Relaxed crystal structures

YbAgS2 (I41/amd), relaxed in r2SCAN:
{"group": "I4_1/amd", "origin": 2, "cell": {"a": 5.36, "c": 11.713}, "sites": [["Ag", "4a", 0, 0.75, 0.125], ["Yb", "4b", 0, 0.25, 0.375], ["S", "8e", 0, 0.25, 0.1384]]}
